Relaxed surfaces of PtAs2Ge5 (P-1)

Miller indices refer to the conventional cell with roughly a = 5.2 Å, b = 5.9 Å, c = 11.2 Å, alpha = 78.5°, beta = 79.9°, gamma = 70.9°. A slab's termination, or an adsorbate's site, needn't be the most stable one. Unless it was free, the lattice is the bulk crystal's, which may come from another functional.

A (11-2) slab (16 As, 40 Ge and 8 Pt atoms), relaxed in r2SCAN+rVV10:
64
Lattice="6.5008 0 0 1.7228 16.0455 0 0 0 24.7994" pbc="T T F"
Ge 3.151 6.409 6.846
Ge 5.684 15.177 6.84
As 6.328 8.099 6.854
As 5.673 11.602 7.544
Ge 6.48 4.114 7.59
Ge 3.096 2.6 7.737
Ge 4.104 8.485 7.91
Ge 7.529 9.993 7.851
Ge 2.476 13.212 7.867
Pt 0.8 1.886 7.955
Ge 1.015 6.328 8.039
Pt 3.377 10.904 7.973
Ge 3.494 15.572 8.003
As 4.965 1.023 8.068
As 4.21 4.683 8.308
Ge 6.647 13.616 8.472
Ge 1.338 2.494 10.301
Ge 3.996 7.539 10.26
Ge 7.157 9.814 10.255
As 3.801 11.394 10.357
Ge 4.798 0.544 10.488
Ge 7.095 6.054 10.504
As 3.206 14.958 10.452
Pt 4.769 5.232 10.849
Pt 7.313 14.19 10.886
Ge 4.977 13.404 11.112
Ge 5.597 2.825 11.243
As 2.374 4.492 11.18
Ge 5.011 9.494 11.294
Ge 1.524 11.833 11.252
As 1.834 8.007 11.406
Ge 2.607 0.859 11.552
Ge 5.16 5.846 13.247
As 7.657 14.743 13.393
Ge 1.466 10.917 13.547
Ge 4.48 13.256 13.506
As 5.394 2.213 13.619
Ge 2.171 3.88 13.556
Ge 4.514 9.346 13.687
Pt 2.178 8.56 13.913
Pt 2.999 1.473 13.951
Ge 0.673 0.651 14.295
Ge 2.97 6.161 14.311
As 6.285 7.792 14.347
As 5.69 11.356 14.442
Ge 6.43 4.211 14.498
Ge 2.334 12.936 14.545
Ge 5.494 15.211 14.539
Ge 2.844 9.134 16.328
As 3.558 2.022 16.491
As 2.803 5.682 16.732
Ge 0.253 0.377 16.761
Pt 6.967 4.819 16.845
Ge 5.997 7.178 16.796
Pt 6.113 11.847 16.826
Ge 7.014 9.539 16.933
Ge 1.961 12.757 16.949
Ge 5.387 14.265 16.89
Ge 4.672 4.105 17.063
Ge 1.288 2.591 17.209
As 3.817 11.149 17.255
As 3.162 14.651 17.945
Ge 4.617 0.296 17.953
Ge 3.807 7.573 17.96

A (-111) slab (16 As, 40 Ge and 8 Pt atoms), relaxed in r2SCAN+rVV10:
64
Lattice="9.2073 0 0 -2.3366 11.3195 0 0 0 25.0735" pbc="T T F"
Ge 6.317 7.533 6.82
As 4.792 1.156 7.13
Ge 4.08 4.592 7.151
As 7.617 3.367 7.635
Ge 5.966 11.239 7.831
Ge 7.767 5.788 7.925
Ge 0.912 6.261 7.934
Ge 0.235 9.673 7.939
Ge 2.577 0.774 8.094
Pt 0.397 2.016 8.148
As 4.311 6.911 8.118
Pt 2.217 8.305 8.089
Ge 3.549 10.466 8.08
Ge 1.905 4.031 8.231
As 7.119 9.189 8.527
Ge 5.355 3.035 8.62
Ge -0.961 5.559 10.419
Ge 1.347 8.302 10.398
Ge 3.206 0.808 10.532
As -0.272 2.011 10.52
Ge 5.049 7.166 10.473
Ge 4.339 10.585 10.518
As 2.589 4.323 10.625
Pt 4.646 2.914 11.035
Pt 6.384 9.215 10.982
Ge 6.688 1.565 11.319
Ge 6.001 5.021 11.266
Ge 2.882 6.656 11.344
Ge 0.926 0.027 11.391
As -0.784 7.809 11.452
As 2.101 10.266 11.593
Ge 0.417 4.013 11.744
Ge 5.56 9.091 13.33
As 3.875 2.838 13.48
As 6.76 5.295 13.621
Ge 7.386 1.757 13.683
Ge 3.095 6.448 13.729
Ge 1.625 0.219 13.754
Ge -0.025 8.083 13.807
Pt 1.33 10.189 14.039
Pt -0.408 3.888 14.091
As 3.387 8.78 14.448
Ge 5.106 0.976 14.541
Ge 1.637 2.519 14.556
Ge 0.927 5.938 14.601
As 6.248 11.092 14.553
Ge 4.629 4.802 14.675
Ge 6.937 7.545 14.655
As 8.065 3.914 16.546
Ge 0.621 10.069 16.454
Ge 4.071 9.073 16.842
Pt 5.579 11.087 16.926
Ge 5.736 1.01 16.979
Ge 2.427 2.638 16.993
Pt 3.759 4.799 16.984
As 1.665 6.193 16.955
Ge 5.741 3.43 17.134
Ge 5.064 6.843 17.139
Ge 7.416 7.316 17.148
Ge 0.01 1.864 17.242
As -1.641 9.737 17.439
As 3.521 0.628 17.944
Ge 1.896 8.512 17.922
Ge -0.341 5.57 18.253

A (011) slab (8 As, 20 Ge and 4 Pt atoms), relaxed in r2SCAN+rVV10:
32
Lattice="5.2574 0 0 -0.0734 11.5579 0 0 0 23.4866" pbc="T T F"
Ge 1.373 7.749 6.712
As 1.502 4.059 6.917
As 0.35 9.939 7.394
Ge 0.167 5.927 7.808
Ge 0.582 2.017 7.979
Pt 1.945 0.046 8.426
Ge 3.497 9.779 8.668
Ge 3.572 1.783 8.981
Ge 2.58 7.446 8.987
Ge 2.663 4.029 9.122
Pt 4.258 5.771 9.956
As 0.626 7.585 10.619
Ge 1.088 0.06 10.7
Ge 0.718 3.964 10.704
Ge 4.73 9.718 10.772
As 4.748 1.856 11.141
As 3.339 5.775 12.346
Ge 3.283 9.47 12.714
Ge 2.112 3.667 12.783
Ge 1.741 7.57 12.787
As 2.203 0.045 12.868
Pt 3.829 1.86 13.531
Ge 0.166 3.602 14.365
Ge 0.249 0.185 14.5
Ge 4.515 5.847 14.506
Ge 4.516 9.41 14.818
Pt 0.884 7.584 15.06
Ge 2.247 5.613 15.507
Ge 2.662 1.703 15.679
As 2.406 9.249 16.092
As 1.327 3.572 16.569
Ge 1.383 11.439 16.775

A (103) slab (16 As, 40 Ge and 8 Pt atoms), relaxed in r2SCAN+rVV10:
64
Lattice="5.9898 0 0 2.9999 17.3032 0 0 0 24.9129" pbc="T T F"
Ge 1.144 2.002 6.886
As 1.223 5.932 7.277
As 7.211 9.393 7.258
Ge 7.173 13.573 7.288
Ge 7.308 16.846 7.567
Ge 3.366 1.79 7.866
Ge 4.493 3.897 7.968
Ge 3.577 6.14 8.007
Pt 5.577 7.679 7.969
Ge 3.57 9.173 7.991
Ge 4.438 11.412 8
Pt 5.569 15.271 7.99
As 3.611 13.681 8.068
As 3.718 17.112 8.069
Ge 6.804 11.442 8.541
Ge 0.829 3.872 8.56
Ge 6.329 7.653 10.309
Ge 6.267 15.327 10.299
As 3.241 2.149 10.408
As 3.295 5.528 10.433
Ge 3.284 9.836 10.41
Ge 0.388 0.116 10.495
Ge 3.291 13.09 10.503
Pt 1.449 3.866 10.982
Pt 7.479 11.464 10.98
Ge 8.484 15.291 11.184
Ge 5.551 2.27 11.263
Ge 5.609 5.519 11.302
As 5.604 9.787 11.303
Ge 2.57 7.68 11.438
As 5.614 13.198 11.354
Ge 2.573 0.042 11.524
Ge 2.094 11.471 13.389
Ge 2.097 3.832 13.475
As 5.053 1.726 13.61
Ge 5.048 5.993 13.611
Ge 5.106 9.242 13.649
As 8.042 15.618 13.559
Ge 5.172 13.524 13.729
Pt 3.178 0.048 13.933
Pt 3.219 7.646 13.931
Ge 4.279 11.397 14.418
Ge 4.376 15.725 14.41
Ge 1.383 1.676 14.502
As 1.372 5.984 14.48
As 7.416 9.363 14.505
Ge 4.328 3.859 14.604
Ge 7.39 13.488 14.614
Ge 3.853 0.071 16.372
Ge 3.838 7.64 16.353
As 3.949 11.704 16.844
As 4.056 15.135 16.845
Ge 0.229 0.1 16.913
Ge 1.097 2.339 16.922
Pt 5.08 3.834 16.944
Ge 1.091 5.372 16.906
Ge 6.164 7.615 16.945
Pt 8.088 13.545 16.923
Ge 7.291 9.722 17.047
Ge 6.348 11.97 17.346
As 3.444 5.581 17.636
Ge 6.484 15.243 17.625
As 3.445 2.12 17.654
Ge 3.523 9.511 18.027

A (10-1) slab (12 As, 30 Ge and 6 Pt atoms), relaxed in r2SCAN+rVV10:
48
Lattice="5.9898 0 0 -1.8817 12.5881 0 0 0 27.0743" pbc="T T F"
As 5.362 2.09 7.127
Ge 3.733 0.373 7.784
As 0.985 5.015 7.862
Ge 2.856 8.879 8.056
Ge 4.775 4.069 8.379
Ge 0.968 7.397 8.482
Pt 3.179 11.127 8.931
Ge 0.051 0.816 9.18
Ge 2.33 1.809 9.32
Pt 2.723 4.3 9.706
Ge 3.074 6.784 9.992
Ge -0.661 7.72 10.251
As -1.021 10.137 10.368
Ge 1.291 10.841 10.395
As 2.821 0.507 11.345
Ge 4.518 3.647 11.373
Ge 5.174 1.328 11.46
As 0.832 4.457 11.473
Ge 0.203 6.691 12.336
As 2.547 7.496 12.337
Ge 2.201 9.902 12.439
Ge -1.592 10.883 12.677
Pt 0.967 0.687 13.064
Ge 1.553 3.146 13.447
Ge 3.771 4.329 13.627
Pt 4.356 6.788 14.01
Ge -0.956 9.18 14.397
Ge 1.24 10.161 14.636
Ge 5.121 0.784 14.738
As 0.895 12.567 14.737
As 4.491 3.018 15.601
Ge 0.15 6.147 15.615
Ge 0.806 3.828 15.701
As 2.502 6.968 15.729
Ge 2.151 9.222 16.679
As 4.463 9.926 16.707
Ge 4.103 12.343 16.824
Ge 2.249 0.691 17.083
Pt 2.6 3.175 17.369
Ge 2.994 5.666 17.754
Ge -0.718 6.659 17.894
Pt 0.263 8.936 18.143
Ge 4.355 0.078 18.592
Ge 0.549 3.406 18.695
Ge 0.586 11.184 19.019
As 4.339 2.46 19.212
Ge 1.59 7.102 19.29
As -0.039 5.385 19.948

A (012) slab (12 As, 30 Ge and 6 Pt atoms), relaxed in r2SCAN+rVV10 with the first 18 atoms held:
48
Lattice="5.2574 0 0 1.9483 14.4731 0 0 0 26.5575" pbc="T T F"
Ge 5.517 4.907 10.973
Ge 1.784 0.601 11.347
As 5.361 13.25 11.493
As 1.512 9.069 11.695
Ge 3.14 7.245 11.841
Ge 4.665 2.939 12.214
Ge 4.179 11.4 12.6
Ge 1.63 5.599 12.814
Ge 6.636 14.105 13.405
Pt 1.03 1.557 13.519
As 2.671 3.516 13.563
As 4.275 8.05 13.862
Pt 5.916 10.009 13.906
Ge 2.259 11.935 14.02
Ge 5.316 5.967 14.611
Ge 2.767 0.166 14.825
Ge 2.281 8.627 15.21
Ge 3.806 4.321 15.584
As 3.366 9.349 6.988
As 5.335 6.209 7.387
Ge 2.537 11.499 7.68
Ge 4.395 13.305 7.9
Ge 4.498 1.648 8.129
Ge 5.733 4.004 8.254
Ge 2.171 7.557 8.352
Ge 4.574 10.417 9.052
Pt 6.232 12.325 9.341
As 2.568 14.335 9.317
As 2.4 4.334 9.658
Pt 3.984 6.375 9.667
Ge 5.542 8.288 9.746
Ge 3.359 2.159 10.288
Ge 2.715 10.912 10.632
As 5.423 2.485 15.712
As 3.618 12.688 15.877
Ge 5.201 10.806 16.137
Ge 1.265 6.753 16.569
Ge 4.168 0.731 16.883
Ge 3.596 9.272 17.206
Pt 2.871 5.178 17.577
Ge 1.1 3.473 17.805
As 4.471 7.067 17.919
Pt 2.599 13.722 17.893
As 6.287 11.784 18.138
Ge 2.065 1.19 18.253
Ge 3.86 3.139 18.699
Ge 3.916 11.981 18.957
Ge 2.406 9.974 19.312
